Relaxed crystal structures

Gd3GaS6 (Cmc21), relaxed in r2SCAN:
{"group": "Cmc2_1", "cell": {"a": 10.786, "b": 13.398, "c": 6.504}, "sites": [["Gd", "4a", 0, 0.0995, 0], ["Gd", "8b", 0.1849, 0.4, 0.0853], ["Ga", "4a", 0, 0.3002, 0.6242], ["S", "4a", 0, 0.2829, 0.2777], ["S", "4a", 0, 0.4589, 0.7654], ["S", "8b", 0.1643, 0.2343, 0.7983], ["S", "8b", 0.1622, 0.0284, 0.2921]]}

Sm3AlO6 (Cmc21), relaxed in r2SCAN:
{"group": "Cmc2_1", "cell": {"a": 9.041, "b": 11.323, "c": 5.48}, "sites": [["Sm", "4a", 0, 0.1044, 0], ["Sm", "8b", 0.1922, 0.3936, 0.0432], ["Al", "4a", 0, 0.3065, 0.5801], ["O", "4a", 0, 0.2862, 0.26], ["O", "4a", 0, 0.4536, 0.6982], ["O", "8b", 0.1509, 0.2404, 0.7379], ["O", "8b", 0.1597, 0.0133, 0.2737]]}

Nd3AlO6 (Cmc21), relaxed in r2SCAN:
{"group": "Cmc2_1", "cell": {"a": 9.191, "b": 11.513, "c": 5.558}, "sites": [["Nd", "4a", 0, 0.105, 0], ["Nd", "8b", 0.1921, 0.3932, 0.0419], ["Al", "4a", 0, 0.3069, 0.5796], ["O", "4a", 0, 0.2867, 0.2635], ["O", "4a", 0, 0.452, 0.6947], ["O", "8b", 0.1493, 0.2415, 0.7335], ["O", "8b", 0.1594, 0.0123, 0.2733]]}

Sm3AlS6 (Cmc21), relaxed in BEEF-vdW:
{"group": "Cmc2_1", "cell": {"a": 10.936, "b": 13.575, "c": 6.592}, "sites": [["Sm", "4a", 0, 0.1002, 0], ["Sm", "8b", 0.1848, 0.3995, 0.0854], ["Al", "4a", 0, 0.301, 0.6257], ["S", "4a", 0, 0.2836, 0.2843], ["S", "4a", 0, 0.4571, 0.7607], ["S", "8b", 0.1621, 0.0274, 0.2927], ["S", "8b", 0.1618, 0.2358, 0.7926]]}

Sm3GaS6 (Cmc21), relaxed in r2SCAN:
{"group": "Cmc2_1", "cell": {"a": 10.884, "b": 13.498, "c": 6.562}, "sites": [["Sm", "4a", 0, 0.0999, 0], ["Sm", "8b", 0.1847, 0.4001, 0.0871], ["Ga", "4a", 0, 0.3007, 0.6249], ["S", "4a", 0, 0.2825, 0.2813], ["S", "4a", 0, 0.4587, 0.7646], ["S", "8b", 0.1635, 0.2356, 0.7966], ["S", "8b", 0.162, 0.0281, 0.2932]]}
